Relaxed surfaces of TeS4Zn5 (I-4)

Miller indices refer to the conventional cell with roughly a = 8.8 Å, c = 5.5 Å. A slab's termination, or an adsorbate's site, needn't be the most stable one. Unless it was free, the lattice is the bulk crystal's, which may come from another functional.

A (120) slab (24 S, 6 Te and 30 Zn atoms), relaxed in r2SCAN:
60
Lattice="5.5334 0 0 0 19.5476 0 0 0 24.3225" pbc="T T F"
Te 2.735 13.669 6.827
S 2.728 2.093 7.206
S 2.803 5.846 7.218
S 2.753 17.572 7.169
S 2.773 9.682 7.254
Zn 3.619 0.062 7.615
Zn 3.921 11.576 7.689
Zn 3.967 15.74 7.709
Zn 3.869 3.938 7.835
Zn 3.815 7.771 7.833
Zn 1.364 5.886 9.037
Zn 1.39 13.655 9.095
Te 0.071 0.006 9.227
Zn 1.572 2.122 9.209
S 0.087 7.849 9.24
Zn 1.463 9.754 9.158
S 0.085 11.68 9.209
Zn 1.575 17.434 9.157
S 0.084 3.934 9.309
S 0.088 15.609 9.278
Zn 4.097 11.752 11.029
S 2.826 13.731 11.021
S 2.854 9.761 11.106
S 2.838 1.968 11.236
Te 2.836 5.867 11.21
Zn 4.378 7.961 11.241
Zn 4.227 15.625 11.196
S 2.821 17.536 11.172
Zn 4.36 3.771 11.325
Zn 4.084 19.528 11.349
Zn 1.593 13.822 12.998
Zn 1.317 17.613 12.974
Zn 1.461 1.968 13.126
Zn 1.611 9.632 13.081
Te 0.069 11.726 13.113
S 0.071 15.625 13.087
S 0.054 0.057 13.15
S 0.088 7.832 13.216
S 0.06 3.862 13.302
Zn 1.33 5.841 13.294
S 2.855 1.983 15.045
S 2.851 13.659 15.013
S 2.852 5.913 15.113
S 2.854 9.744 15.083
Zn 4.339 15.47 15.114
Te 2.838 17.587 15.095
Zn 4.342 0.158 15.166
Zn 4.156 3.938 15.228
Zn 4.23 7.839 15.164
Zn 4.13 11.707 15.285
Zn 1.048 9.822 16.489
Zn 1.102 13.655 16.488
Zn 1.2 1.853 16.613
Zn 1.154 6.017 16.633
Zn 0.852 17.531 16.707
S 0.006 7.911 17.069
S 0.037 11.747 17.105
S 5.495 15.5 17.117
S 5.52 0.021 17.154
Te 5.502 3.923 17.496

A (312) slab (24 S, 6 Te and 30 Zn atoms), relaxed in r2SCAN with the first 20 atoms held:
60
Lattice="6.7724 0 0 2.2513 15.9649 0 0 0 24.382" pbc="T T F"
Zn 5.727 4.029 11.041
S 1.149 3.24 11.207
S 5.684 6.373 11.248
Zn 3.412 6.986 11.201
Te 3.382 9.58 11.221
S 7.857 12.779 11.184
Zn 5.637 13.571 11.221
S 5.608 15.928 11.245
Zn 7.709 10.447 11.257
Zn 1.199 0.894 11.385
Zn 2.336 13.609 12.997
S 2.215 6.395 13.14
Zn 4.543 0.601 13.157
Te 4.512 3.196 13.177
Zn 2.067 4.063 13.212
Zn 6.768 7.187 13.177
S 6.739 9.544 13.201
S 4.531 12.82 13.162
S 2.293 15.954 13.204
Zn 4.581 10.474 13.341
Te 5.732 6.487 6.961
S 3.522 0.028 7.229
S 1.267 3.279 7.24
S 3.341 9.639 7.202
S 7.881 12.729 7.27
Zn 1.589 1.092 7.617
Zn 5.973 4.061 7.729
Zn 3.524 7.465 7.807
Zn 8.157 10.562 7.83
Zn 5.957 13.81 7.823
Zn 4.554 10.415 9.02
S 4.48 3.196 9.233
Zn 2.257 4.001 9.212
Zn 2.244 13.356 9.181
Zn 4.338 0.837 9.254
S 2.204 6.352 9.314
Zn 6.751 7.204 9.292
S 6.724 9.575 9.3
S 4.528 12.752 9.274
Te 2.254 15.947 9.264
S 3.341 0.003 15.108
S 1.097 3.178 15.143
S 5.619 6.378 15.074
Zn 3.381 7.164 15.102
S 3.379 9.544 15.143
Te 7.882 12.765 15.131
Zn 1.117 0.813 15.167
Zn 7.882 10.175 15.186
Zn 5.447 13.636 15.201
Zn 5.695 4.034 15.376
Zn 4.844 0.985 16.545
Zn 2.608 4.043 16.625
Zn 6.9 7.435 16.627
Zn 4.763 10.635 16.61
Zn 2.664 13.922 16.776
S 0.095 0.152 17.142
S 6.72 9.616 17.121
S 4.59 3.139 17.202
S 4.579 12.822 17.191
Te 2.351 6.455 17.432

A (100) slab (12 S, 3 Te and 15 Zn atoms), relaxed in r2SCAN:
30
Lattice="5.5334 0 0 0 8.742 0 0 0 28.003" pbc="T T F"
S 2.922 0.895 7.918
Zn 1.431 8.156 8.231
S 5.36 6.915 8.844
Zn 1.674 2.365 9.174
Te 2.885 4.539 9.314
Zn 4.16 8.682 9.74
S 5.507 1.715 10.537
Zn 1.233 6.114 10.57
Zn 4.172 3.535 11.359
S 2.691 7.855 11.383
Zn 1.482 0.949 12.197
S 5.488 5.219 12.303
S 2.744 2.714 13.084
Zn 3.967 6.829 13.081
Te 5.455 0 14.002
Zn 1.333 4.371 14.002
Zn 3.967 1.913 14.922
S 2.744 6.028 14.919
S 5.488 3.523 15.7
Zn 1.482 7.792 15.806
S 2.691 0.887 16.62
Zn 4.172 5.207 16.644
Zn 1.233 2.628 17.433
S 5.507 7.027 17.466
Zn 4.16 0.06 18.263
Te 2.885 4.203 18.689
Zn 1.674 6.377 18.829
S 5.36 1.827 19.159
Zn 1.431 0.586 19.773
S 2.922 7.847 20.085

A (130) slab (32 S, 8 Te and 40 Zn atoms), relaxed in r2SCAN with the first 30 atoms held:
80
Lattice="11.0669 0 0 2.7667 13.8222 0 0 0 25.3178" pbc="T T F"
Zn 1.242 2.452 10.869
Zn 6.775 2.452 10.869
S 5.54 4.428 11.058
S 11.074 4.428 11.058
Zn 1.525 6.218 11.246
Zn 7.058 6.218 11.246
Te 5.533 8.293 11.558
Te 11.067 8.293 11.558
Zn 7.058 10.369 11.871
Zn 12.592 10.369 11.871
S 5.54 12.159 12.059
S 11.074 12.159 12.059
Zn 4.009 0.312 12.247
Zn 9.542 0.312 12.247
S 2.76 2.264 12.659
S 8.293 2.264 12.659
Zn 4.15 4.147 12.94
Zn 9.684 4.147 12.94
S 2.76 6.029 13.222
S 8.293 6.029 13.222
Zn 4.009 7.981 13.634
Zn 9.542 7.981 13.634
S 2.774 9.957 13.822
S 8.307 9.957 13.822
Zn 4.291 11.746 14.01
Zn 9.825 11.746 14.01
Te 0 0 14.323
Te 5.533 0 14.323
Zn 1.525 2.076 14.635
Zn 7.058 2.076 14.635
S 5.541 5.035 7.044
S 5.495 8.889 7.603
S 10.916 9.004 7.558
Zn 6.428 6.826 7.856
S 5.434 12.636 8.22
S 10.961 12.72 8.231
Zn 12.368 7.623 8.307
Te 8.069 2.75 8.479
Zn 6.496 10.684 8.495
Zn 12.017 10.795 8.512
Te 2.509 2.791 8.56
Zn 3.768 0.644 8.941
Zn 4.476 4.452 8.879
Zn 9.388 0.666 8.996
S 2.846 6.566 9.344
S 8.325 6.657 9.297
Zn 4.106 8.595 9.41
Zn 9.389 4.611 9.512
Zn 9.536 8.639 9.466
S 2.763 10.516 9.879
S 8.307 10.568 9.9
Zn 4.166 12.414 10.125
Zn 9.672 12.471 10.136
S 5.499 0.511 10.454
S 11.074 0.475 10.505
S 5.558 3.922 14.812
S 11.106 3.914 14.787
Zn 1.354 5.828 15.157
Zn 6.879 5.828 15.177
S 5.52 7.8 15.438
S 11.089 7.792 15.402
Zn 6.975 9.693 15.736
Zn 12.402 9.726 15.707
S 5.692 11.679 15.879
Zn 11.853 13.675 15.944
S 10.995 11.562 16.047
Zn 3.9 3.579 16.348
Zn 9.454 3.602 16.32
S 2.69 1.72 16.602
S 8.195 1.765 16.637
Zn 4.272 0.063 16.671
Zn 3.816 7.576 16.937
Zn 9.39 7.679 16.925
Zn 4.16 10.712 17.001
Te 8.184 5.507 17.449
Te 2.582 5.464 17.476
Zn 9.077 11.528 17.511
S 8.21 9.438 17.65
S 2.623 9.412 17.687
S 8.248 13.313 18.411
